Relaxed structures from a DFT study of a neutral Ge atom on Si's site in H-covered Si(001)-2×1, strained by −3.0% in its plane

They can include metastable forms and reference structures, such as a clean host or a free molecule. Learned potentials proposed many of the starting structures, and made any amorphous part.

A slab (GeH48Si223), relaxed in r2SCAN+rVV10 with the first 64 atoms held:
272
Lattice="14.9135 0 0 0 14.9135 0 0 0 32.5" pbc="T T F"
H 1.111 1.864 6
H 2.618 1.864 6
H 4.839 1.864 6
H 6.346 1.864 6
H 8.568 1.864 6
H 10.074 1.864 6
H 12.296 1.864 6
H 13.803 1.864 6
H 1.111 5.593 6
H 2.618 5.593 6
H 4.839 5.593 6
H 6.346 5.593 6
H 8.568 5.593 6
H 10.074 5.593 6
H 12.296 5.593 6
H 13.803 5.593 6
H 1.111 9.321 6
H 2.618 9.321 6
H 4.839 9.321 6
H 6.346 9.321 6
H 8.568 9.321 6
H 10.074 9.321 6
H 12.296 9.321 6
H 13.803 9.321 6
H 1.111 13.049 6
H 2.618 13.049 6
H 4.839 13.049 6
H 6.346 13.049 6
H 8.568 13.049 6
H 10.074 13.049 6
H 12.296 13.049 6
H 13.803 13.049 6
Si 0 1.864 6.993
Si 3.728 1.864 6.993
Si 7.457 1.864 6.993
Si 11.185 1.864 6.993
Si 0 5.593 6.993
Si 3.728 5.593 6.993
Si 7.457 5.593 6.993
Si 11.185 5.593 6.993
Si 0 9.321 6.993
Si 3.728 9.321 6.993
Si 7.457 9.321 6.993
Si 11.185 9.321 6.993
Si 0 13.049 6.993
Si 3.728 13.049 6.993
Si 7.457 13.049 6.993
Si 11.185 13.049 6.993
Si 0 0 8.38
Si 3.728 0 8.38
Si 7.457 0 8.38
Si 11.185 0 8.38
Si 0 3.728 8.38
Si 3.728 3.728 8.38
Si 7.457 3.728 8.38
Si 11.185 3.728 8.38
Si 0 7.457 8.38
Si 3.728 7.457 8.38
Si 7.457 7.457 8.38
Si 11.185 7.457 8.38
Si 0 11.185 8.38
Si 3.728 11.185 8.38
Si 7.457 11.185 8.38
Si 11.185 11.185 8.38
Si 1.864 0 9.765
Si 5.593 0 9.771
Si 9.321 0 9.765
Si 13.049 0 9.771
Si 1.864 3.728 9.765
Si 5.593 3.729 9.771
Si 9.321 3.728 9.765
Si 13.049 3.728 9.771
Si 1.864 7.457 9.765
Si 5.593 7.457 9.771
Si 9.321 7.457 9.765
Si 13.049 7.457 9.771
Si 1.864 11.185 9.765
Si 5.593 11.185 9.771
Si 9.321 11.185 9.765
Si 13.049 11.185 9.771
Si 1.864 1.864 11.151
Si 5.593 1.864 11.162
Si 9.321 1.864 11.151
Si 13.049 1.864 11.162
Si 1.864 5.593 11.15
Si 5.593 5.593 11.162
Si 9.321 5.593 11.151
Si 13.049 5.593 11.162
Si 1.864 9.321 11.151
Si 5.593 9.321 11.162
Si 9.321 9.321 11.15
Si 13.049 9.321 11.162
Si 1.864 13.049 11.151
Si 5.593 13.049 11.162
Si 9.321 13.049 11.151
Si 13.049 13.049 11.162
Si 0.007 1.864 12.545
Si 3.722 1.865 12.545
Si 7.463 1.864 12.545
Si 11.178 1.865 12.545
Si 0.007 5.592 12.545
Si 3.722 5.593 12.545
Si 7.463 5.593 12.545
Si 11.178 5.593 12.545
Si 0.007 9.321 12.545
Si 3.722 9.321 12.545
Si 7.463 9.321 12.545
Si 11.178 9.321 12.545
Si 0.007 13.049 12.545
Si 3.722 13.05 12.545
Si 7.463 13.049 12.545
Si 11.178 13.049 12.545
Si 0.011 -0.001 13.934
Si 3.717 0 13.934
Si 7.468 0 13.934
Si 11.174 0 13.934
Si 0.011 3.728 13.935
Si 3.717 3.729 13.935
Si 7.468 3.728 13.935
Si 11.174 3.729 13.935
Si 0.011 7.456 13.934
Si 3.717 7.457 13.935
Si 7.468 7.457 13.935
Si 11.174 7.457 13.935
Si 0.011 11.184 13.935
Si 3.717 11.185 13.935
Si 7.468 11.185 13.935
Si 11.174 11.185 13.935
Si 1.864 0 15.345
Si 5.593 0 15.302
Si 9.321 0 15.346
Si 13.05 0 15.301
Si 1.864 3.729 15.346
Si 5.593 3.729 15.302
Si 9.321 3.729 15.346
Si 13.049 3.729 15.302
Si 1.864 7.457 15.346
Si 5.593 7.457 15.302
Si 9.321 7.457 15.346
Si 13.049 7.457 15.302
Si 1.864 11.185 15.346
Si 5.593 11.185 15.302
Si 9.321 11.185 15.346
Si 13.049 11.185 15.302
Si 1.864 1.864 16.743
Si 5.593 1.865 16.683
Si 9.321 1.864 16.744
Si 13.05 1.864 16.682
Si 1.864 5.593 16.744
Si 5.593 5.593 16.683
Si 9.321 5.593 16.745
Si 13.049 5.593 16.683
Si 1.864 9.32 16.744
Si 5.593 9.321 16.683
Si 9.321 9.321 16.745
Si 13.049 9.32 16.684
Si 1.864 13.05 16.743
Si 5.593 13.049 16.683
Si 9.321 13.049 16.744
Si 13.05 13.049 16.682
Si 3.759 1.864 18.102
Si 7.426 1.865 18.103
Si 11.217 1.864 18.102
Si 14.883 1.864 18.102
Si 3.76 5.593 18.103
Si 7.425 5.593 18.104
Si 11.216 5.593 18.104
Si 14.882 5.593 18.103
Si 3.76 9.32 18.103
Si 7.425 9.321 18.104
Si 11.216 9.32 18.104
Si 14.882 9.321 18.103
Si 3.759 13.049 18.102
Si 7.426 13.049 18.103
Si 11.217 13.049 18.102
Si 14.882 13.05 18.102
Si 3.774 0 19.491
Si 7.41 0 19.492
Si 11.232 0 19.491
Si 14.867 0 19.492
Si 3.774 3.728 19.491
Si 7.412 3.729 19.494
Si 11.232 3.728 19.491
Si 14.868 3.728 19.491
Si 3.775 7.457 19.494
Si 7.41 7.457 19.494
Si 11.229 7.457 19.495
Si 14.866 7.457 19.493
Si 3.774 11.186 19.491
Si 7.411 11.185 19.493
Si 11.232 11.185 19.491
Si 14.868 11.186 19.491
Si 1.864 0 20.792
Si 9.322 0 20.79
Si 1.864 3.728 20.792
Si 9.323 3.729 20.793
Si 1.864 7.457 20.793
Si 9.319 7.457 20.797
Si 1.864 11.185 20.792
Si 9.323 11.185 20.793
Si 5.591 0 20.966
Si 13.049 0 20.967
Si 5.592 3.728 20.967
Si 13.05 3.727 20.966
Si 5.593 7.457 20.97
Si 13.048 7.457 20.97
Si 5.592 11.186 20.967
Si 13.05 11.186 20.966
Si 9.321 1.863 22.15
Si 9.322 13.05 22.15
Si 1.864 1.864 22.151
Si 1.864 5.592 22.151
Si 9.32 5.591 22.155
Si 1.863 9.321 22.151
Si 9.32 9.322 22.155
Si 1.864 13.049 22.151
Si 5.591 1.863 22.386
Si 13.049 1.864 22.387
Si 5.591 5.591 22.388
Si 13.049 5.59 22.387
Si 5.59 9.323 22.388
Si 13.049 9.323 22.387
Si 13.049 13.049 22.387
Si 5.592 13.05 22.386
Si 0.093 1.864 23.663
Si 3.634 1.864 23.664
Si 7.55 1.859 23.661
Si 11.092 1.864 23.662
Si 0.093 5.592 23.663
Si 3.634 5.593 23.664
Si 7.547 5.572 23.662
Si 11.094 5.589 23.666
Si 0.093 9.322 23.663
Si 3.633 9.321 23.664
Si 7.547 9.342 23.662
Si 11.094 9.325 23.666
Si 0.093 13.049 23.663
Si 3.635 13.05 23.663
Si 11.092 13.05 23.663
Si 7.55 13.055 23.661
Si 0.667 0 24.929
Si 3.06 0 24.929
Si 8.125 0 24.929
Si 10.518 0 24.928
Si 0.667 3.728 24.929
Si 3.06 3.728 24.93
Si 8.122 3.716 24.93
Si 10.515 3.725 24.931
Si 0.666 7.457 24.928
Si 3.059 7.457 24.929
Si 10.551 7.457 24.935
Si 0.667 11.185 24.929
Si 3.06 11.186 24.929
Si 8.122 11.197 24.931
Si 10.515 11.188 24.931
Ge 8.121 7.457 24.967
H 0.085 0 26.303
H 3.642 0 26.303
H 7.541 0 26.302
H 11.1 0.001 26.302
H 0.085 3.727 26.303
H 3.643 3.728 26.303
H 7.538 3.718 26.303
H 11.098 3.723 26.305
H 0.083 7.457 26.302
H 3.641 7.457 26.304
H 11.142 7.457 26.305
H 0.085 11.186 26.303
H 3.642 11.186 26.303
H 7.538 11.195 26.304
H 11.098 11.191 26.305
H 7.521 7.457 26.379

A slab (GeH48Si223), relaxed in r2SCAN+rVV10 with the first 64 atoms held:
272
Lattice="14.9135 0 0 0 14.9135 0 0 0 32.5" pbc="T T F"
H 1.111 1.864 6
H 2.618 1.864 6
H 4.839 1.864 6
H 6.346 1.864 6
H 8.568 1.864 6
H 10.074 1.864 6
H 12.296 1.864 6
H 13.803 1.864 6
H 1.111 5.593 6
H 2.618 5.593 6
H 4.839 5.593 6
H 6.346 5.593 6
H 8.568 5.593 6
H 10.074 5.593 6
H 12.296 5.593 6
H 13.803 5.593 6
H 1.111 9.321 6
H 2.618 9.321 6
H 4.839 9.321 6
H 6.346 9.321 6
H 8.568 9.321 6
H 10.074 9.321 6
H 12.296 9.321 6
H 13.803 9.321 6
H 1.111 13.049 6
H 2.618 13.049 6
H 4.839 13.049 6
H 6.346 13.049 6
H 8.568 13.049 6
H 10.074 13.049 6
H 12.296 13.049 6
H 13.803 13.049 6
Si 0 1.864 6.993
Si 3.728 1.864 6.993
Si 7.457 1.864 6.993
Si 11.185 1.864 6.993
Si 0 5.593 6.993
Si 3.728 5.593 6.993
Si 7.457 5.593 6.993
Si 11.185 5.593 6.993
Si 0 9.321 6.993
Si 3.728 9.321 6.993
Si 7.457 9.321 6.993
Si 11.185 9.321 6.993
Si 0 13.049 6.993
Si 3.728 13.049 6.993
Si 7.457 13.049 6.993
Si 11.185 13.049 6.993
Si 0 0 8.38
Si 3.728 0 8.38
Si 7.457 0 8.38
Si 11.185 0 8.38
Si 0 3.728 8.38
Si 3.728 3.728 8.38
Si 7.457 3.728 8.38
Si 11.185 3.728 8.38
Si 0 7.457 8.38
Si 3.728 7.457 8.38
Si 7.457 7.457 8.38
Si 11.185 7.457 8.38
Si 0 11.185 8.38
Si 3.728 11.185 8.38
Si 7.457 11.185 8.38
Si 11.185 11.185 8.38
Si 1.864 0 9.765
Si 5.593 0 9.771
Si 9.321 0 9.765
Si 13.049 0 9.771
Si 1.864 3.728 9.765
Si 5.593 3.728 9.771
Si 9.321 3.728 9.765
Si 13.049 3.728 9.771
Si 1.864 7.457 9.765
Si 5.593 7.457 9.771
Si 9.321 7.457 9.765
Si 13.049 7.457 9.771
Si 1.864 11.185 9.765
Si 5.593 11.185 9.771
Si 9.321 11.185 9.765
Si 13.049 11.185 9.771
Si 1.864 1.864 11.151
Si 5.593 1.864 11.162
Si 9.321 1.864 11.151
Si 13.049 1.864 11.162
Si 1.864 5.593 11.15
Si 5.593 5.593 11.162
Si 9.321 5.593 11.151
Si 13.049 5.593 11.162
Si 1.864 9.321 11.151
Si 5.593 9.321 11.162
Si 9.321 9.321 11.151
Si 13.049 9.321 11.162
Si 1.865 13.049 11.15
Si 5.593 13.049 11.162
Si 9.321 13.049 11.15
Si 13.049 13.049 11.162
Si 0.007 1.864 12.545
Si 3.722 1.865 12.545
Si 7.463 1.864 12.546
Si 11.178 1.865 12.545
Si 0.007 5.592 12.545
Si 3.722 5.593 12.545
Si 7.463 5.592 12.545
Si 11.178 5.593 12.545
Si 0.007 9.321 12.545
Si 3.722 9.321 12.545
Si 7.463 9.321 12.545
Si 11.178 9.321 12.545
Si 0.007 13.049 12.544
Si 3.722 13.05 12.545
Si 7.463 13.049 12.545
Si 11.178 13.05 12.545
Si 0.011 -0.001 13.934
Si 3.717 0.001 13.935
Si 7.468 0 13.935
Si 11.173 0 13.935
Si 0.011 3.728 13.934
Si 3.717 3.729 13.935
Si 7.468 3.728 13.935
Si 11.173 3.729 13.935
Si 0.011 7.456 13.934
Si 3.717 7.457 13.935
Si 7.468 7.456 13.935
Si 11.173 7.457 13.935
Si 0.011 11.185 13.934
Si 3.717 11.185 13.935
Si 7.468 11.185 13.935
Si 11.173 11.186 13.935
Si 1.864 -0.001 15.345
Si 5.593 0 15.303
Si 9.321 0 15.347
Si 13.049 -0.001 15.301
Si 1.864 3.728 15.346
Si 5.593 3.729 15.302
Si 9.321 3.729 15.347
Si 13.049 3.729 15.302
Si 1.864 7.457 15.346
Si 5.593 7.457 15.302
Si 9.321 7.457 15.346
Si 13.049 7.456 15.302
Si 1.864 11.186 15.345
Si 5.593 11.185 15.302
Si 9.32 11.185 15.346
Si 13.049 11.186 15.301
Si 1.863 1.864 16.743
Si 5.593 1.865 16.684
Si 9.32 1.864 16.745
Si 13.049 1.864 16.682
Si 1.864 5.593 16.744
Si 5.593 5.593 16.684
Si 9.321 5.593 16.745
Si 13.049 5.593 16.683
Si 1.863 9.321 16.743
Si 5.593 9.321 16.684
Si 9.32 9.321 16.744
Si 13.049 9.321 16.682
Si 1.866 13.049 16.744
Si 5.593 13.049 16.684
Si 9.321 13.049 16.745
Si 13.05 13.049 16.683
Si 3.758 1.863 18.101
Si 7.425 1.865 18.105
Si 11.217 1.864 18.102
Si 14.882 1.864 18.102
Si 3.76 5.592 18.103
Si 7.425 5.593 18.104
Si 11.216 5.592 18.104
Si 14.882 5.593 18.102
Si 3.758 9.322 18.101
Si 7.425 9.32 18.105
Si 11.217 9.321 18.102
Si 14.882 9.321 18.102
Si 3.761 13.049 18.104
Si 7.426 13.05 18.105
Si 11.217 13.049 18.102
Si 14.883 13.049 18.101
Si 3.776 0.001 19.494
Si 7.411 0.001 19.494
Si 11.232 0 19.491
Si 14.869 0 19.491
Si 3.772 3.726 19.49
Si 7.41 3.73 19.495
Si 11.231 3.727 19.492
Si 14.865 3.728 19.491
Si 3.772 7.459 19.49
Si 7.41 7.456 19.495
Si 11.231 7.458 19.492
Si 14.866 7.457 19.491
Si 3.776 11.184 19.494
Si 7.411 11.185 19.494
Si 11.232 11.185 19.491
Si 14.869 11.185 19.491
Si 1.865 0 20.792
Si 9.323 0.001 20.793
Si 1.862 3.727 20.791
Si 9.322 3.728 20.795
Si 1.862 7.458 20.791
Si 9.322 7.457 20.795
Si 1.865 11.185 20.792
Si 9.322 11.184 20.793
Si 5.594 0.002 20.971
Si 13.051 -0.001 20.965
Si 5.588 3.725 20.966
Si 13.048 3.729 20.968
Si 5.588 7.46 20.966
Si 13.048 7.456 20.968
Si 5.594 11.184 20.971
Si 13.051 11.186 20.965
Si 1.854 5.592 22.148
Si 9.323 13.049 22.15
Si 1.865 1.864 22.151
Si 9.323 1.864 22.154
Si 9.331 5.593 22.151
Si 1.865 9.321 22.151
Si 9.323 9.321 22.154
Si 1.866 13.049 22.151
Si 5.595 1.866 22.393
Si 13.052 1.862 22.385
Si 5.562 5.593 22.374
Si 13.046 5.593 22.389
Si 5.595 9.32 22.393
Si 13.052 9.323 22.385
Si 5.594 13.049 22.388
Si 13.051 13.049 22.385
Si 0.094 1.863 23.663
Si 3.634 1.865 23.665
Si 7.554 1.858 23.669
Si 11.097 1.862 23.663
Si 0.088 5.592 23.665
Si 3.62 5.593 23.662
Ge 7.529 5.592 23.693
Si 11.092 5.593 23.668
Si 0.094 9.322 23.663
Si 3.634 9.321 23.665
Si 7.554 9.328 23.669
Si 11.097 9.323 23.663
Si 0.095 13.049 23.663
Si 3.636 13.049 23.664
Si 7.553 13.049 23.662
Si 11.095 13.049 23.661
Si 0.668 -0.001 24.929
Si 3.06 0 24.93
Si 0.663 3.727 24.929
Si 3.056 3.728 24.93
Si 10.531 3.723 24.935
Si 0.663 7.457 24.929
Si 3.056 7.457 24.93
Si 10.531 7.463 24.935
Si 0.668 11.185 24.929
Si 3.06 11.185 24.93
Si 8.129 11.191 24.93
Si 10.522 11.187 24.929
Si 8.129 14.907 24.93
Si 10.522 14.912 24.929
Si 8.142 3.696 24.959
Si 8.141 7.489 24.959
H 0.085 0 26.303
H 3.642 0 26.304
H 0.08 3.725 26.302
H 3.639 3.733 26.303
H 7.567 3.688 26.335
H 11.128 3.723 26.303
H 0.08 7.459 26.303
H 3.639 7.453 26.303
H 7.566 7.496 26.335
H 11.127 7.463 26.303
H 0.085 11.185 26.303
H 3.642 11.186 26.304
H 7.547 11.191 26.304
H 11.105 11.188 26.303
H 7.547 14.907 26.304
H 11.105 14.911 26.302

A slab (GeH48Si223), relaxed in r2SCAN+rVV10 with the first 64 atoms held:
272
Lattice="14.9135 0 0 0 14.9135 0 0 0 32.5" pbc="T T F"
H 1.111 1.864 6
H 2.618 1.864 6
H 4.839 1.864 6
H 6.346 1.864 6
H 8.568 1.864 6
H 10.074 1.864 6
H 12.296 1.864 6
H 13.803 1.864 6
H 1.111 5.593 6
H 2.618 5.593 6
H 4.839 5.593 6
H 6.346 5.593 6
H 8.568 5.593 6
H 10.074 5.593 6
H 12.296 5.593 6
H 13.803 5.593 6
H 1.111 9.321 6
H 2.618 9.321 6
H 4.839 9.321 6
H 6.346 9.321 6
H 8.568 9.321 6
H 10.074 9.321 6
H 12.296 9.321 6
H 13.803 9.321 6
H 1.111 13.049 6
H 2.618 13.049 6
H 4.839 13.049 6
H 6.346 13.049 6
H 8.568 13.049 6
H 10.074 13.049 6
H 12.296 13.049 6
H 13.803 13.049 6
Si 0 1.864 6.993
Si 3.728 1.864 6.993
Si 7.457 1.864 6.993
Si 11.185 1.864 6.993
Si 0 5.593 6.993
Si 3.728 5.593 6.993
Si 7.457 5.593 6.993
Si 11.185 5.593 6.993
Si 0 9.321 6.993
Si 3.728 9.321 6.993
Si 7.457 9.321 6.993
Si 11.185 9.321 6.993
Si 0 13.049 6.993
Si 3.728 13.049 6.993
Si 7.457 13.049 6.993
Si 11.185 13.049 6.993
Si 0 0 8.38
Si 3.728 0 8.38
Si 7.457 0 8.38
Si 11.185 0 8.38
Si 0 3.728 8.38
Si 3.728 3.728 8.38
Si 7.457 3.728 8.38
Si 11.185 3.728 8.38
Si 0 7.457 8.38
Si 3.728 7.457 8.38
Si 7.457 7.457 8.38
Si 11.185 7.457 8.38
Si 0 11.185 8.38
Si 3.728 11.185 8.38
Si 7.457 11.185 8.38
Si 11.185 11.185 8.38
Si 1.864 0 9.765
Si 5.593 0 9.771
Si 9.321 0 9.765
Si 13.049 0 9.771
Si 1.864 3.728 9.765
Si 5.593 3.729 9.771
Si 9.321 3.728 9.765
Si 13.049 3.728 9.771
Si 1.864 7.457 9.765
Si 5.593 7.457 9.771
Si 9.321 7.457 9.765
Si 13.049 7.457 9.771
Si 1.864 11.185 9.765
Si 5.593 11.185 9.771
Si 9.321 11.185 9.765
Si 13.049 11.185 9.771
Si 1.864 1.864 11.151
Si 5.593 1.864 11.162
Si 9.321 1.864 11.151
Si 13.049 1.864 11.162
Si 1.864 5.593 11.151
Si 5.593 5.593 11.162
Si 9.321 5.593 11.151
Si 13.049 5.593 11.162
Si 1.864 9.321 11.151
Si 5.593 9.321 11.162
Si 9.321 9.321 11.151
Si 13.049 9.321 11.162
Si 1.864 13.049 11.151
Si 5.593 13.049 11.162
Si 9.321 13.049 11.151
Si 13.049 13.049 11.161
Si 0.007 1.864 12.545
Si 3.722 1.865 12.545
Si 7.463 1.864 12.545
Si 11.178 1.865 12.545
Si 0.007 5.592 12.545
Si 3.722 5.593 12.545
Si 7.463 5.592 12.545
Si 11.179 5.593 12.545
Si 0.007 9.32 12.545
Si 3.722 9.321 12.545
Si 7.463 9.321 12.545
Si 11.178 9.321 12.545
Si 0.006 13.049 12.544
Si 3.722 13.05 12.545
Si 7.463 13.049 12.545
Si 11.179 13.05 12.544
Si 0.011 -0.001 13.934
Si 3.717 0 13.934
Si 7.468 0 13.935
Si 11.174 0 13.934
Si 0.012 3.728 13.935
Si 3.717 3.729 13.935
Si 7.468 3.728 13.935
Si 11.174 3.729 13.935
Si 0.011 7.456 13.935
Si 3.717 7.457 13.935
Si 7.468 7.456 13.935
Si 11.174 7.457 13.935
Si 0.011 11.185 13.934
Si 3.717 11.185 13.934
Si 7.468 11.185 13.935
Si 11.174 11.186 13.934
Si 1.864 -0.001 15.345
Si 5.592 0 15.303
Si 9.321 -0.001 15.345
Si 13.049 0 15.302
Si 1.864 3.729 15.346
Si 5.593 3.728 15.302
Si 9.321 3.729 15.346
Si 13.049 3.729 15.302
Si 1.864 7.456 15.346
Si 5.593 7.457 15.302
Si 9.321 7.457 15.346
Si 13.049 7.457 15.302
Si 1.864 11.186 15.345
Si 5.593 11.185 15.303
Si 9.321 11.186 15.345
Si 13.049 11.185 15.302
Si 1.863 1.863 16.742
Si 5.593 1.865 16.684
Si 9.322 1.863 16.742
Si 13.049 1.865 16.684
Si 1.865 5.593 16.745
Si 5.593 5.593 16.684
Si 9.32 5.593 16.745
Si 13.049 5.593 16.684
Si 1.863 9.322 16.742
Si 5.593 9.321 16.684
Si 9.322 9.322 16.742
Si 13.049 9.32 16.684
Si 1.865 13.049 16.744
Si 5.592 13.049 16.684
Si 9.32 13.049 16.744
Si 13.049 13.049 16.683
Si 3.757 1.862 18.101
Si 7.428 1.863 18.101
Si 11.216 1.865 18.103
Si 14.883 1.865 18.103
Si 3.761 5.592 18.104
Si 7.425 5.593 18.104
Si 11.216 5.592 18.104
Si 14.883 5.593 18.103
Si 3.757 9.323 18.101
Si 7.428 9.323 18.101
Si 11.216 9.32 18.103
Si 14.883 9.32 18.103
Si 3.76 13.049 18.104
Si 7.425 13.05 18.104
Si 11.216 13.049 18.102
Si 14.883 13.049 18.102
Si 3.775 0 19.494
Si 7.41 0.001 19.494
Si 11.23 -0.001 19.491
Si 14.868 0 19.491
Si 3.771 3.725 19.491
Si 7.414 3.726 19.491
Si 11.23 3.729 19.494
Si 14.869 3.729 19.494
Si 3.771 7.459 19.491
Si 7.414 7.46 19.491
Si 11.23 7.456 19.494
Si 14.869 7.456 19.494
Si 3.775 11.185 19.494
Si 7.41 11.185 19.494
Si 11.23 11.185 19.491
Si 14.868 11.186 19.491
Si 1.864 0 20.793
Si 9.321 0 20.793
Si 1.864 3.73 20.797
Si 9.321 3.73 20.797
Si 1.864 7.455 20.797
Si 9.321 7.455 20.797
Si 1.864 11.185 20.793
Si 9.321 11.185 20.793
Si 5.593 3.704 20.955
Si 13.05 3.729 20.968
Si 5.593 7.481 20.955
Si 13.05 7.456 20.968
Si 5.593 11.187 20.971
Si 13.049 11.187 20.965
Si 5.593 14.912 20.971
Si 13.049 14.912 20.965
Si 1.863 1.864 22.153
Si 9.322 1.864 22.153
Si 1.858 5.593 22.16
Si 9.328 5.593 22.16
Si 1.863 9.321 22.153
Si 9.322 9.321 22.153
Si 1.864 13.049 22.151
Si 9.321 13.049 22.151
Si 5.593 1.86 22.393
Si 13.049 1.861 22.383
Ge 5.593 5.593 22.402
Si 13.049 5.593 22.388
Si 5.593 9.326 22.393
Si 13.049 9.324 22.383
Si 5.593 13.049 22.389
Si 13.049 13.049 22.386
Si 0.09 1.861 23.662
Si 3.632 1.867 23.667
Si 7.553 1.866 23.667
Si 11.095 1.862 23.662
Si 0.086 5.593 23.67
Si 3.605 5.593 23.694
Si 7.581 5.593 23.694
Si 11.099 5.593 23.67
Si 0.09 9.323 23.662
Si 3.632 9.319 23.667
Si 7.553 9.319 23.667
Si 11.095 9.324 23.662
Si 0.093 13.049 23.663
Si 3.634 13.049 23.664
Si 7.551 13.049 23.665
Si 11.092 13.049 23.663
Si 0.666 -0.001 24.929
Si 3.059 0 24.93
Si 8.126 0 24.93
Si 10.519 -0.001 24.929
Si 0.652 3.724 24.934
Si 3.044 3.72 24.946
Si 8.141 3.72 24.946
Si 10.533 3.724 24.934
Si 0.652 7.461 24.934
Si 3.044 7.466 24.946
Si 8.141 7.466 24.946
Si 10.533 7.462 24.934
Si 0.666 11.186 24.929
Si 3.059 11.186 24.93
Si 8.126 11.185 24.93
Si 10.519 11.186 24.929
H 0.083 -0.001 26.303
H 3.64 -0.001 26.304
H 7.545 -0.001 26.304
H 11.102 0 26.303
H 0.061 3.719 26.304
H 3.623 3.711 26.321
H 7.563 3.711 26.322
H 11.125 3.719 26.304
H 0.061 7.466 26.304
H 3.623 7.475 26.321
H 7.562 7.474 26.321
H 11.124 7.467 26.304
H 0.083 11.186 26.303
H 3.64 11.186 26.304
H 7.545 11.185 26.305
H 11.102 11.186 26.303
